Relaxed point defects in Mg3Ta4O12F2 (C2/c)

Each is one defect in a periodic cell, named by the atoms that it adds and removes. Nearby atoms may have rearranged, and its site needn't be the most stable one. Unless it was free, the lattice is the bulk crystal's, which may come from another functional.

Ta in place of one O atom (F16Mg24O95Ta33, charge +3), loosely relaxed in r2SCAN:
168
Lattice="0 -11.4129 0 0.8795 -5.7065 -10.0979 16.5997 2.8532 0.2392" pbc="T T T"
O 6.604 -10.82 -9.972
O 11.483 -12.085 -9.916
O 11.468 -6.376 -9.906
O 16.073 -11.986 -9.634
O 16.092 -6.312 -9.622
O 16.311 -9.218 -9.509
O 16.312 -3.527 -9.515
O 4.455 -12.185 -9.382
O 4.277 -9.334 -9.389
O 4.553 -6.485 -9.347
Mg 10.354 -10.556 -9.194
Mg 10.34 -4.836 -9.19
F 8.983 -14.835 -9.046
Ta 12.558 -13.263 -9.047
F 8.997 -9.158 -9.037
Ta 12.545 -7.555 -9.044
Ta 15.081 -10.38 -8.831
Ta 15.079 -4.718 -8.833
Ta 3.21 -5.039 -8.654
Mg 16.981 -13.346 -8.563
Ta 3.017 -13.242 -8.613
Ta 3.057 -7.753 -8.608
Mg 17.301 -7.674 -8.599
F 9.16 -11.963 -8.402
Ta 5.59 -10.434 -8.359
F 9.125 -6.261 -8.401
Ta 5.947 -4.791 -8.412
Mg 7.89 -7.751 -8.254
Mg 7.872 -13.375 -8.244
O 13.847 -12.124 -8.054
O 13.674 -9.261 -8.051
O 13.843 -6.413 -8.061
O 13.677 -3.573 -8.066
O 1.762 -6.382 -7.987
O 1.769 -12.139 -7.912
O 2.022 -14.969 -7.79
O 1.999 -9.229 -7.768
O 11.532 -13.643 -7.459
O 6.661 -9.236 -7.528
O 11.518 -7.934 -7.455
O 6.709 -3.444 -7.486
O 6.371 -12.038 -7.449
O 11.262 -10.727 -7.386
O 6.461 -6.359 -7.412
O 11.245 -5.021 -7.383
O 15.871 -10.823 -7.106
O 15.865 -5.108 -7.102
O 16.085 -7.901 -6.968
O 4.192 -4.944 -6.921
O 16.036 -2.216 -6.899
O 4.029 -13.56 -6.847
O 4.22 -10.706 -6.85
O 4.09 -7.839 -6.849
Mg 10.134 -12.262 -6.663
Mg 10.106 -6.553 -6.66
F 8.786 -13.659 -6.495
Ta 12.327 -9.543 -6.515
F 8.769 -7.985 -6.504
Ta 12.328 -3.845 -6.518
Ta 14.833 -12.394 -6.276
Ta 14.871 -6.71 -6.307
Mg 17.055 -9.46 -6.074
Mg 17.074 -3.772 -6.081
Ta 2.777 -9.622 -6.044
Ta 5.348 -12.434 -5.861
F 8.94 -10.845 -5.879
F 8.92 -5.122 -5.875
Ta 2.763 -3.736 -5.88
Ta 5.382 -6.739 -5.832
Mg 7.641 -9.439 -5.73
Mg 7.65 -3.672 -5.698
O 13.622 -10.689 -5.524
O 13.45 -7.835 -5.536
O 13.624 -4.98 -5.531
O 13.441 -2.13 -5.525
O 1.581 -10.787 -5.361
O 1.619 -5.045 -5.385
O 1.815 -7.932 -5.342
O 1.778 -13.622 -5.236
O 6.159 -10.793 -4.96
O 6.44 -7.916 -4.986
O 6.147 -5.085 -4.953
O 6.428 -2.177 -4.978
O 11.04 -12.077 -4.858
O 11.304 -9.167 -4.926
O 11.029 -6.373 -4.862
O 11.301 -3.462 -4.931
O 15.642 -6.3 -4.575
O 15.645 -0.589 -4.562
O 15.871 -9.224 -4.428
O 4.025 -6.387 -4.355
O 15.893 -3.512 -4.436
O 3.998 -12.114 -4.32
O 3.829 -9.246 -4.319
O 3.871 -3.546 -4.291
Mg 9.901 -10.546 -4.139
Mg 9.901 -4.832 -4.142
F 8.549 -9.137 -3.988
Ta 12.107 -7.551 -3.997
F 8.553 -3.421 -3.967
Ta 12.104 -1.847 -3.985
Ta 14.643 -10.401 -3.765
Ta 14.655 -4.68 -3.787
Ta 2.561 -7.457 -3.661
Mg 16.82 -7.654 -3.567
Mg 16.855 -1.923 -3.549
Ta 2.562 -1.75 -3.472
Ta 5.172 -10.38 -3.382
F 8.708 -6.252 -3.36
F 8.718 -0.553 -3.352
Ta 5.185 -4.706 -3.32
Mg 7.436 -7.69 -3.211
Mg 7.429 -1.978 -3.203
O 13.243 -9.258 -3.002
O 13.41 -6.417 -3.01
O 13.236 -3.56 -3.008
O 13.403 -0.709 -3.002
O 1.511 -9.1 -2.872
O 1.392 -6.319 -2.883
O 1.391 -11.974 -2.782
O 1.605 -3.412 -2.779
O 6.235 -9.213 -2.499
O 6.244 -3.519 -2.461
O 5.963 -0.606 -2.453
O 11.089 -7.935 -2.407
O 5.945 -6.333 -2.414
O 11.081 -2.231 -2.4
O 10.824 -10.73 -2.34
O 10.821 -5.022 -2.342
O 15.429 -5.097 -2.051
O 15.428 0.597 -2.042
O 15.697 -7.88 -1.87
O 15.658 -2.187 -1.926
O 3.817 -10.659 -1.802
O 3.606 -7.862 -1.828
O 3.806 -4.995 -1.815
O 3.644 -2.115 -1.811
Mg 9.694 -6.55 -1.625
Mg 9.685 -0.851 -1.617
Ta 11.896 -9.553 -1.468
F 8.336 -7.945 -1.471
Ta 11.896 -3.846 -1.468
F 8.328 -2.255 -1.454
Ta 2.414 -9.405 -1.286
Ta 14.427 -6.703 -1.278
Ta 14.431 -1.018 -1.254
Ta 2.342 -3.907 -1.06
Mg 16.648 -3.753 -1.04
Mg 16.631 1.895 -1.026
Ta 4.981 -1.019 -0.886
Ta 4.951 -6.692 -0.803
F 8.496 -5.141 -0.832
F 8.522 0.59 -0.842
Mg 7.248 -9.384 -0.729
Mg 7.214 -3.713 -0.68
O 13.027 -7.837 -0.486
O 13.18 -4.987 -0.48
O 13.014 -2.138 -0.481
O 13.18 0.708 -0.482
O 1.153 -5.067 -0.35
O 1.353 -10.677 -0.255
O 1.426 -7.957 -0.268
O 1.411 -2.256 -0.264
O 6.021 -2.171 0.038
O 5.846 0.646 0.014
O 10.868 -9.17 0.116
O 5.977 -7.92 0.051
O 10.865 -3.465 0.12

Ta in place of one O atom (F16Mg24O95Ta33, charge +5), loosely relaxed in r2SCAN:
168
Lattice="0 -11.4129 0 0.8795 -5.7065 -10.0979 16.5997 2.8532 0.2392" pbc="T T T"
O 6.552 -10.816 -9.951
O 11.501 -6.384 -9.893
O 6.617 -5.132 -9.931
O 11.198 -12.25 -9.835
Mg 9.116 -12.924 -9.683
O 16.09 -12.002 -9.6
O 16.106 -6.273 -9.593
O 16.329 -9.206 -9.493
O 16.321 -3.494 -9.49
O 4.327 -14.929 -9.4
O 4.292 -9.298 -9.388
O 4.421 -6.434 -9.391
O 4.504 -12.299 -9.311
F 9.029 -14.789 -9.162
Mg 10.454 -10.394 -9.151
Mg 10.378 -4.876 -9.177
Ta 12.557 -13.275 -9.003
F 8.99 -9.141 -9.044
Ta 12.601 -7.528 -9.013
Ta 15.109 -10.382 -8.823
Ta 15.103 -4.667 -8.813
Ta 2.791 -13.252 -8.65
Mg 17.295 -13.361 -8.603
Ta 2.957 -7.572 -8.563
Mg 17.287 -7.621 -8.59
Ta 5.749 -13.742 -8.465
Ta 5.553 -10.356 -8.351
F 9.146 -6.246 -8.365
Ta 5.492 -5.032 -8.386
Mg 7.878 -7.707 -8.228
F 9.085 -12.008 -8.1
O 13.655 -3.514 -8.064
O 13.815 -12.107 -8.047
O 13.711 -9.233 -8.046
O 13.861 -6.372 -8.033
O 1.763 -12.011 -7.878
O 1.821 -6.341 -7.901
O 2.038 -14.849 -7.824
O 2.034 -9.169 -7.807
O 6.694 -9.263 -7.489
O 11.487 -13.633 -7.425
O 6.355 -12.085 -7.417
O 11.318 -10.678 -7.402
O 11.553 -7.918 -7.444
O 11.263 -5.01 -7.36
F 6.966 -3.683 -7.37
O 6.441 -6.421 -7.328
O 15.878 -10.798 -7.092
O 15.874 -5.072 -7.079
O 4.256 -13.583 -7.007
O 16.101 -7.873 -6.956
O 16.107 -2.172 -6.964
O 4.073 -7.867 -6.864
O 4.252 -10.718 -6.814
O 4.257 -4.987 -6.812
Mg 10.274 -12.127 -6.609
Mg 10.149 -6.566 -6.64
Ta 12.396 -9.513 -6.487
F 8.796 -7.984 -6.486
Ta 12.354 -3.845 -6.489
Ta 14.894 -12.4 -6.293
Ta 14.902 -6.684 -6.29
Ta 2.773 -9.593 -6.057
Ta 2.769 -3.885 -6.065
Mg 17.083 -3.752 -6.068
Mg 17.062 -9.445 -6.046
F 8.968 -10.858 -5.789
Ta 5.343 -6.816 -5.796
F 8.984 -5.095 -5.843
Ta 5.375 -12.321 -5.698
Mg 7.693 -9.417 -5.689
O 13.65 -10.682 -5.512
O 13.477 -7.829 -5.529
O 13.63 -4.977 -5.508
Mg 7.559 -3.903 -5.508
O 13.469 -2.121 -5.533
O 1.601 -10.77 -5.36
O 1.604 -5.06 -5.384
O 1.874 -13.645 -5.336
O 1.821 -7.958 -5.306
O 6.51 -2.198 -5.056
O 6.208 -10.79 -4.866
O 11.334 -9.162 -4.92
O 6.439 -7.967 -4.936
O 6.162 -5.144 -4.91
O 11.318 -3.435 -4.919
O 11.076 -12.052 -4.82
O 11.053 -6.369 -4.82
O 15.664 -6.289 -4.553
O 15.672 -0.585 -4.566
O 15.887 -9.204 -4.424
O 3.874 -3.527 -4.387
O 15.89 -3.503 -4.434
O 4.026 -12.127 -4.284
O 3.867 -9.27 -4.333
O 4.022 -6.412 -4.281
Mg 9.938 -10.53 -4.072
Mg 9.985 -4.795 -4.122
Ta 12.158 -7.553 -3.988
F 8.612 -3.368 -3.997
Ta 12.168 -1.826 -3.973
F 8.579 -9.12 -3.916
Ta 14.677 -10.389 -3.756
Ta 14.677 -4.685 -3.768
Ta 2.526 -7.531 -3.574
Mg 16.865 -7.637 -3.536
Mg 16.861 -1.934 -3.546
Ta 2.525 -1.831 -3.548
Ta 5.109 -4.637 -3.411
Ta 5.122 -10.336 -3.282
F 8.722 -6.232 -3.315
F 8.736 -0.566 -3.314
Mg 7.44 -7.69 -3.206
Mg 7.433 -1.964 -3.167
O 13.257 -9.262 -2.987
O 13.411 -6.403 -2.985
O 13.259 -3.542 -3.005
O 13.437 -0.691 -2.983
O 1.374 -6.34 -2.869
O 1.372 -12.053 -2.848
O 1.611 -9.158 -2.776
O 1.619 -3.461 -2.785
O 6.228 -3.524 -2.509
O 6.221 -9.18 -2.409
O 11.103 -7.955 -2.411
O 6.016 -6.299 -2.44
O 11.121 -2.213 -2.399
O 5.965 -0.585 -2.395
O 10.835 -10.738 -2.291
O 10.812 -4.97 -2.284
O 15.426 -5.092 -2.025
O 15.458 0.617 -2.027
O 15.663 -7.879 -1.9
O 15.682 -2.161 -1.905
O 3.818 -10.682 -1.779
O 3.624 -7.813 -1.802
O 3.823 -5.001 -1.792
O 3.634 -2.155 -1.833
Mg 9.849 -6.568 -1.739
Mg 9.722 -0.907 -1.597
Ta 11.951 -3.799 -1.455
F 8.353 -2.35 -1.454
Ta 11.92 -9.558 -1.446
F 8.328 -7.934 -1.381
Ta 14.444 -6.7 -1.238
Ta 14.468 -0.981 -1.232
Ta 2.341 -9.573 -1.054
Ta 4.857 -6.537 -1.029
Ta 2.295 -3.829 -1.008
Mg 16.628 -3.736 -1.049
Mg 16.648 1.97 -1.014
Ta 4.918 -1.051 -0.862
F 8.513 0.488 -0.811
Mg 7.131 -9.652 -0.701
Mg 7.155 -3.728 -0.661
F 8.316 -5.382 -0.608
O 12.976 -7.793 -0.464
O 13.171 -4.987 -0.453
O 13.046 -2.124 -0.474
O 13.205 0.73 -0.457
O 1.177 -10.739 -0.324
O 1.308 -7.939 -0.286
O 1.195 -5.081 -0.315
O 1.367 -2.262 -0.24
O 10.873 -9.184 0.139
O 5.987 -7.807 0.079
O 10.901 -3.443 0.127
O 5.985 -2.198 0.055

Ta in place of one O atom (F16Mg24O95Ta33, charge +7), loosely relaxed in r2SCAN:
168
Lattice="0 -11.4129 0 0.8795 -5.7065 -10.0979 16.5997 2.8532 0.2392" pbc="T T T"
O 6.533 -10.8 -9.952
O 11.508 -6.383 -9.904
O 6.58 -5.185 -9.916
O 11.25 -12.226 -9.837
Mg 9.385 -13.037 -9.624
O 16.098 -11.997 -9.601
O 16.107 -6.27 -9.594
O 16.344 -9.225 -9.484
O 16.332 -3.499 -9.481
O 4.266 -9.283 -9.398
O 4.402 -6.543 -9.413
O 4.547 -12.307 -9.293
O 4.536 -14.927 -9.222
Mg 10.489 -10.382 -9.166
Mg 10.397 -4.892 -9.18
F 8.975 -14.844 -9.111
F 8.993 -9.163 -9.055
Ta 12.598 -13.271 -8.992
Ta 12.604 -7.524 -9.017
Ta 15.098 -10.383 -8.819
Ta 15.097 -4.67 -8.817
Mg 17.265 -13.356 -8.602
Ta 2.804 -13.25 -8.552
Mg 17.23 -7.646 -8.591
Ta 2.847 -7.664 -8.542
Ta 5.359 -5.26 -8.452
Ta 5.83 -13.544 -8.429
Ta 5.546 -10.273 -8.37
F 9.148 -6.242 -8.378
Mg 7.931 -7.715 -8.263
F 9.05 -12.124 -8.074
O 13.657 -3.504 -8.069
O 13.829 -12.093 -8.043
O 13.71 -9.231 -8.044
O 13.863 -6.365 -8.035
O 1.802 -6.361 -7.893
O 2.051 -14.859 -7.807
O 1.758 -12.002 -7.842
O 1.993 -9.218 -7.773
O 6.683 -9.198 -7.497
O 11.549 -7.917 -7.452
F 6.697 -3.688 -7.5
O 11.485 -13.63 -7.441
O 6.396 -12.038 -7.44
O 11.302 -10.673 -7.402
O 6.406 -6.406 -7.361
O 11.269 -5.007 -7.363
O 15.882 -10.799 -7.092
O 15.872 -5.075 -7.083
O 4.282 -13.523 -7.001
O 16.114 -2.162 -6.952
O 4.072 -7.871 -6.882
O 16.095 -7.875 -6.941
O 4.275 -10.72 -6.821
O 4.225 -5.012 -6.844
Mg 10.275 -12.128 -6.603
Mg 10.165 -6.561 -6.647
Ta 12.387 -9.51 -6.488
F 8.785 -7.959 -6.496
Ta 12.353 -3.84 -6.49
Ta 14.896 -12.393 -6.277
Ta 14.886 -6.681 -6.286
Mg 17.03 -3.755 -6.063
Ta 2.764 -9.622 -6.015
Mg 17.008 -9.452 -6.037
Ta 2.746 -3.917 -6.037
F 8.957 -5.085 -5.895
F 8.954 -10.856 -5.801
Ta 5.298 -6.837 -5.754
Mg 7.722 -9.394 -5.697
Ta 5.318 -12.279 -5.641
Mg 7.536 -3.905 -5.576
O 13.648 -10.679 -5.513
O 13.469 -7.825 -5.528
O 13.63 -4.975 -5.509
O 13.469 -2.119 -5.54
O 1.604 -5.099 -5.354
O 1.865 -13.661 -5.343
O 1.617 -10.806 -5.32
O 1.822 -7.987 -5.291
O 6.497 -2.181 -5.137
O 6.133 -5.139 -4.955
O 6.199 -10.763 -4.862
O 11.328 -9.151 -4.922
O 6.427 -7.962 -4.921
O 11.313 -3.422 -4.928
O 11.08 -12.04 -4.821
O 11.042 -6.361 -4.825
O 15.668 -6.287 -4.555
O 15.677 -0.577 -4.559
O 15.879 -9.205 -4.408
O 3.868 -3.525 -4.399
O 15.888 -3.507 -4.423
O 4.012 -12.129 -4.256
O 3.873 -9.267 -4.323
O 4.013 -6.418 -4.28
Mg 9.951 -10.52 -4.08
Mg 9.982 -4.782 -4.15
F 8.587 -3.364 -4.065
Ta 12.146 -7.542 -3.988
Ta 12.167 -1.818 -3.98
F 8.578 -9.117 -3.925
Ta 14.666 -4.69 -3.763
Ta 14.65 -10.383 -3.748
Ta 2.513 -7.532 -3.564
Mg 16.817 -7.643 -3.527
Mg 16.812 -1.94 -3.539
Ta 2.477 -1.843 -3.546
Ta 5.124 -4.607 -3.43
Ta 5.144 -10.291 -3.257
F 8.717 -6.207 -3.321
F 8.745 -0.546 -3.327
Mg 7.49 -7.688 -3.192
Mg 7.488 -1.963 -3.217
O 13.247 -9.25 -2.982
O 13.415 -6.397 -2.985
O 13.267 -3.531 -3.007
O 13.442 -0.684 -2.987
O 1.365 -12.053 -2.825
O 1.375 -6.35 -2.842
O 1.599 -3.472 -2.795
O 1.62 -9.178 -2.746
O 6.038 -6.267 -2.471
O 6.231 -3.482 -2.54
O 6.231 -9.144 -2.376
O 11.098 -7.937 -2.407
O 11.128 -2.202 -2.404
O 6.004 -0.577 -2.443
O 10.829 -10.724 -2.292
O 10.815 -4.941 -2.311
O 15.439 -5.095 -2.025
O 15.453 0.62 -2.027
O 15.676 -7.87 -1.877
O 3.628 -2.173 -1.857
O 15.688 -2.159 -1.884
O 3.648 -7.814 -1.801
O 3.831 -4.998 -1.811
O 3.859 -10.679 -1.75
Mg 9.858 -6.523 -1.745
Mg 9.736 -0.897 -1.606
Ta 11.959 -3.79 -1.463
F 8.365 -2.353 -1.486
Ta 11.906 -9.546 -1.44
F 8.348 -7.937 -1.352
Ta 14.44 -6.693 -1.236
Ta 14.46 -0.977 -1.235
Ta 2.366 -9.545 -1.057
Ta 4.884 -6.512 -1.071
Ta 2.272 -3.848 -1.026
Mg 16.609 -3.745 -1.033
Ta 4.964 -1.095 -0.956
Mg 16.615 1.969 -1.013
F 8.5 0.478 -0.808
Mg 7.132 -9.666 -0.669
Mg 7.213 -3.747 -0.691
F 8.354 -5.392 -0.612
O 12.988 -7.801 -0.458
O 13.177 -4.988 -0.456
O 13.053 -2.124 -0.473
O 13.197 0.737 -0.456
O 1.245 -10.718 -0.287
O 1.208 -5.101 -0.299
O 1.425 -7.947 -0.227
O 1.339 -2.282 -0.247
O 5.993 -2.22 0.025
O 10.842 -9.16 0.136
O 5.972 -7.785 0.087
O 10.909 -3.432 0.116

Ta in place of one O atom (F16Mg24O95Ta33, charge -1), loosely relaxed in r2SCAN:
168
Lattice="0 -11.4129 0 0.8795 -5.7065 -10.0979 16.5997 2.8532 0.2392" pbc="T T T"
O 6.615 -10.804 -9.967
O 11.471 -12.089 -9.92
O 11.474 -6.376 -9.914
O 16.029 -11.99 -9.646
O 16.085 -6.319 -9.618
O 16.289 -9.199 -9.547
O 16.289 -3.526 -9.527
O 4.489 -12.181 -9.361
O 4.279 -9.301 -9.371
O 4.51 -6.463 -9.357
Mg 10.329 -10.554 -9.203
Mg 10.325 -4.843 -9.192
Ta 12.561 -13.265 -9.057
Ta 12.56 -7.554 -9.053
F 9.002 -14.838 -9.023
F 8.996 -9.152 -9.044
Ta 15.099 -10.374 -8.851
Mg 0.795 -10.567 -8.823
Ta 15.101 -4.719 -8.83
Ta 3.021 -13.337 -8.65
Mg 17.098 -13.331 -8.627
Ta 3.049 -7.651 -8.611
Ta 3.237 -4.794 -8.616
F 9.161 -11.985 -8.401
Ta 5.574 -10.451 -8.375
F 9.152 -6.296 -8.408
Ta 5.881 -4.82 -8.319
Mg 7.82 -13.39 -8.217
Mg 7.834 -7.755 -8.246
O 13.821 -12.125 -8.06
O 13.66 -9.263 -8.076
O 13.843 -6.422 -8.057
O 13.664 -3.581 -8.08
O 1.758 -14.831 -7.89
O 1.758 -12.139 -7.937
O 1.81 -6.36 -7.944
O 2.004 -9.187 -7.8
O 11.527 -13.644 -7.469
O 6.677 -9.276 -7.526
O 11.525 -7.931 -7.467
O 6.395 -12.027 -7.429
O 11.253 -10.724 -7.394
O 6.478 -6.454 -7.385
O 11.244 -5.024 -7.385
O 6.704 -3.445 -7.442
O 15.823 -10.797 -7.106
O 15.867 -5.101 -7.093
O 16.085 -7.906 -6.981
O 16.018 -2.221 -6.973
O 4.005 -13.458 -6.756
O 4.237 -10.688 -6.839
O 4.078 -7.876 -6.849
O 4.351 -5.095 -6.766
Mg 10.112 -12.26 -6.666
Mg 10.087 -6.564 -6.667
F 8.798 -13.669 -6.474
Ta 12.336 -9.547 -6.526
F 8.789 -8.012 -6.506
Ta 12.331 -3.844 -6.525
Ta 14.866 -12.398 -6.304
Mg 0.569 -12.34 -6.328
Ta 14.901 -6.714 -6.305
Mg 0.585 -6.573 -6.313
Ta 2.796 -9.589 -6.072
Ta 2.851 -3.808 -6.143
F 8.937 -10.83 -5.875
F 8.931 -5.112 -5.875
Ta 5.352 -12.418 -5.84
Ta 5.339 -6.74 -5.812
Mg 7.582 -9.432 -5.703
Mg 7.596 -3.686 -5.668
O 13.611 -10.678 -5.526
O 13.449 -7.831 -5.548
O 1.616 -5.012 -5.463
O 13.619 -4.971 -5.537
O 13.438 -2.12 -5.544
O 1.582 -10.755 -5.396
O 1.787 -13.624 -5.263
O 1.823 -7.944 -5.321
O 6.45 -7.919 -4.962
O 6.444 -2.171 -4.955
O 11.039 -12.073 -4.866
O 6.168 -10.787 -4.917
O 11.301 -9.168 -4.941
O 11.026 -6.376 -4.87
O 6.195 -5.122 -4.892
O 11.304 -3.46 -4.938
O 15.64 -6.299 -4.567
O 15.639 -0.586 -4.575
O 15.874 -9.2 -4.456
O 15.887 -3.494 -4.469
O 4.027 -12.104 -4.285
O 3.842 -9.277 -4.338
O 4.036 -6.464 -4.276
O 3.865 -3.553 -4.288
Mg 9.88 -10.548 -4.141
Mg 9.884 -4.837 -4.143
F 8.561 -9.134 -3.969
Ta 12.11 -7.555 -4.008
F 8.562 -3.423 -3.951
Ta 12.12 -1.837 -3.997
Mg 0.351 -10.497 -3.771
Ta 14.682 -10.384 -3.779
Mg 0.386 -4.766 -3.843
Ta 14.678 -4.667 -3.805
Ta 2.52 -7.582 -3.555
Ta 2.575 -1.829 -3.576
F 8.721 -6.283 -3.358
F 8.722 -0.582 -3.352
Ta 5.127 -10.392 -3.336
Ta 5.117 -4.704 -3.348
Mg 7.369 -7.69 -3.185
Mg 7.367 -1.989 -3.176
O 13.236 -9.263 -3.022
O 13.389 -6.41 -3.024
O 13.231 -3.555 -3.028
O 13.401 -0.708 -3.007
O 1.378 -12.064 -2.858
O 1.378 -6.321 -2.913
O 1.535 -9.121 -2.816
O 1.603 -3.447 -2.77
O 6.237 -9.233 -2.468
O 6.222 -3.543 -2.467
O 11.088 -7.937 -2.419
O 5.962 -6.33 -2.376
O 11.081 -2.222 -2.417
O 5.975 -0.615 -2.418
O 10.82 -10.732 -2.346
O 10.812 -5.021 -2.345
O 15.405 -5.079 -2.057
O 15.666 -2.171 -1.972
O 15.427 0.621 -2.039
O 15.655 -7.888 -1.925
O 3.833 -10.694 -1.788
O 3.655 -7.876 -1.806
O 3.799 -5.009 -1.778
O 3.642 -2.142 -1.794
Mg 9.669 -6.563 -1.628
Mg 9.663 -0.858 -1.62
Ta 11.906 -9.558 -1.478
F 8.343 -7.974 -1.456
Ta 11.895 -3.838 -1.484
F 8.329 -2.273 -1.446
Ta 14.434 -6.699 -1.303
Mg 0.122 -6.574 -1.299
Ta 14.468 -1.007 -1.267
Mg 0.145 -0.867 -1.244
Ta 2.369 -3.867 -1.055
Ta 2.457 -9.454 -0.988
Ta 4.936 -0.999 -0.857
Ta 4.932 -6.717 -0.804
F 8.497 -5.13 -0.837
F 8.523 0.595 -0.839
Mg 7.178 -9.408 -0.683
Mg 7.139 -3.729 -0.678
O 13.01 -7.831 -0.508
O 13.158 -4.972 -0.492
O 13.014 -2.125 -0.503
O 13.175 0.715 -0.485
O 1.421 -7.811 -0.362
O 1.134 -5.003 -0.368
O 1.125 -10.676 -0.284
O 1.398 -2.234 -0.258
O 6.008 -2.175 0.044
O 10.868 -9.176 0.103
O 6.017 -7.897 0.069
O 10.862 -3.458 0.104
O 5.827 0.621 0.077

Ta in place of one O atom (F16Mg24O95Ta33, charge -3), loosely relaxed in r2SCAN:
168
Lattice="0 -11.4129 0 0.8795 -5.7065 -10.0979 16.5997 2.8532 0.2392" pbc="T T T"
O 6.896 -13.604 -9.998
O 6.61 -10.822 -9.951
O 6.725 -5.091 -10.01
O 11.473 -12.087 -9.925
O 11.472 -6.374 -9.919
O 16.023 -11.991 -9.65
O 16.263 -9.181 -9.564
O 16.078 -6.308 -9.624
O 16.29 -3.508 -9.538
O 4.29 -9.253 -9.375
O 4.526 -6.451 -9.363
O 4.463 -12.008 -9.22
Mg 10.321 -10.549 -9.206
Mg 10.316 -4.84 -9.196
Ta 12.562 -13.264 -9.065
Ta 12.562 -7.551 -9.06
F 9.011 -14.833 -9.01
F 8.998 -9.149 -9.042
Ta 15.106 -10.372 -8.859
Mg 0.879 -10.63 -8.812
Ta 15.12 -4.71 -8.842
Ta 3.151 -13.446 -8.688
Mg 17.144 -13.311 -8.638
Ta 3.058 -7.636 -8.621
Ta 3.233 -4.823 -8.597
F 9.175 -11.988 -8.399
Ta 5.598 -10.423 -8.403
F 9.16 -6.3 -8.411
Ta 5.872 -4.797 -8.313
Mg 7.801 -13.373 -8.203
Mg 7.81 -7.748 -8.235
O 13.814 -12.126 -8.065
O 13.656 -9.264 -8.084
O 13.841 -6.427 -8.064
O 13.661 -3.582 -8.089
O 1.81 -12.174 -7.994
O 1.779 -14.851 -7.857
O 1.78 -6.37 -7.94
O 2.009 -9.193 -7.829
O 11.527 -13.641 -7.477
O 6.698 -9.255 -7.496
O 11.525 -7.928 -7.472
O 6.429 -12.004 -7.407
O 11.253 -10.721 -7.398
O 6.477 -6.436 -7.381
O 11.242 -5.022 -7.391
O 6.698 -3.425 -7.421
O 15.821 -10.799 -7.114
O 15.857 -5.102 -7.099
O 16.096 -7.916 -6.997
O 16.01 -2.219 -6.994
O 4.083 -7.883 -6.867
O 4.272 -10.675 -6.803
O 4.362 -5.097 -6.75
O 4.031 -13.474 -6.713
Mg 10.102 -12.252 -6.662
Mg 10.078 -6.556 -6.669
F 8.807 -13.667 -6.464
Ta 12.338 -9.544 -6.53
F 8.804 -8.001 -6.494
Ta 12.331 -3.841 -6.533
Mg 0.67 -12.368 -6.388
Ta 14.874 -12.396 -6.313
Ta 14.92 -6.725 -6.321
Mg 0.61 -6.568 -6.315
Ta 2.803 -9.605 -6.104
Ta 2.872 -3.82 -6.122
F 8.942 -10.813 -5.869
F 8.931 -5.099 -5.875
Ta 5.364 -12.394 -5.842
Ta 5.321 -6.741 -5.805
Mg 7.558 -9.416 -5.68
O 13.447 -7.829 -5.559
Mg 7.556 -3.688 -5.646
O 13.433 -2.116 -5.554
O 13.609 -10.673 -5.533
O 1.599 -5.009 -5.456
O 13.608 -4.972 -5.545
O 1.588 -10.777 -5.422
O 1.805 -7.967 -5.383
O 1.793 -13.638 -5.254
O 11.036 -12.068 -4.866
O 6.181 -10.78 -4.886
O 11.301 -9.167 -4.946
O 6.449 -7.905 -4.942
O 11.022 -6.373 -4.872
O 6.202 -5.134 -4.858
O 11.301 -3.458 -4.946
O 6.455 -2.151 -4.945
O 15.633 -6.304 -4.578
O 15.633 -0.59 -4.578
O 15.883 -9.204 -4.477
O 15.869 -3.492 -4.49
O 3.839 -9.288 -4.374
O 4.035 -12.102 -4.269
O 4 -6.457 -4.345
O 3.848 -3.593 -4.233
Mg 9.858 -10.543 -4.133
Mg 9.869 -4.838 -4.144
F 8.564 -9.118 -3.951
Ta 12.111 -7.555 -4.017
Ta 12.119 -1.834 -4.002
F 8.563 -3.423 -3.943
Mg 0.404 -10.53 -3.78
Ta 14.7 -10.379 -3.788
Mg 0.412 -4.768 -3.839
Ta 14.679 -4.674 -3.82
Ta 2.467 -7.623 -3.581
Ta 2.612 -1.859 -3.579
Ta 5.102 -10.377 -3.322
F 8.705 -6.281 -3.35
Ta 5.128 -4.807 -3.277
F 8.722 -0.595 -3.349
Mg 7.331 -2.001 -3.158
Mg 7.295 -7.659 -3.139
O 13.235 -9.263 -3.033
O 13.386 -6.418 -3.03
O 13.223 -3.561 -3.04
O 13.391 -0.708 -3.012
O 1.391 -12.097 -2.872
O 1.524 -9.144 -2.861
O 1.339 -6.334 -2.93
O 1.589 -3.451 -2.757
O 6.248 -9.247 -2.453
O 6.218 -3.568 -2.46
O 11.086 -7.935 -2.427
O 11.077 -2.222 -2.424
O 5.982 -0.616 -2.414
O 10.817 -10.732 -2.347
O 5.879 -6.369 -2.328
O 10.81 -5.022 -2.349
O 15.389 -5.077 -2.066
O 3.687 -7.878 -2.03
O 15.649 -2.171 -1.988
O 15.421 0.626 -2.046
O 15.66 -7.891 -1.939
O 3.861 -10.681 -1.776
O 3.648 -2.148 -1.78
O 3.75 -5.053 -1.726
Mg 9.655 -6.563 -1.63
Mg 9.646 -0.863 -1.619
Ta 11.907 -9.555 -1.487
Ta 11.896 -3.837 -1.49
F 8.342 -7.969 -1.438
F 8.327 -2.284 -1.439
Ta 14.451 -6.701 -1.311
Mg 0.128 -6.562 -1.302
Ta 14.475 -0.996 -1.272
Mg 0.236 -0.799 -1.222
Ta 2.371 -3.858 -1.048
Ta 2.541 -9.295 -0.936
Ta 4.94 -0.982 -0.854
F 8.508 -5.123 -0.837
F 8.527 0.608 -0.84
Mg 7.155 -9.396 -0.666
Ta 4.722 -6.862 -0.683
Mg 7.091 -3.767 -0.666
O 13.008 -7.827 -0.519
O 13.152 -4.969 -0.497
O 13.006 -2.116 -0.515
O 13.171 0.726 -0.49
O 1.338 -7.816 -0.377
O 1.11 -4.985 -0.392
O 1.172 -10.655 -0.253
O 1.391 -2.216 -0.258
O 6.012 -2.173 0.045
O 10.868 -9.174 0.095
O 10.862 -3.457 0.099
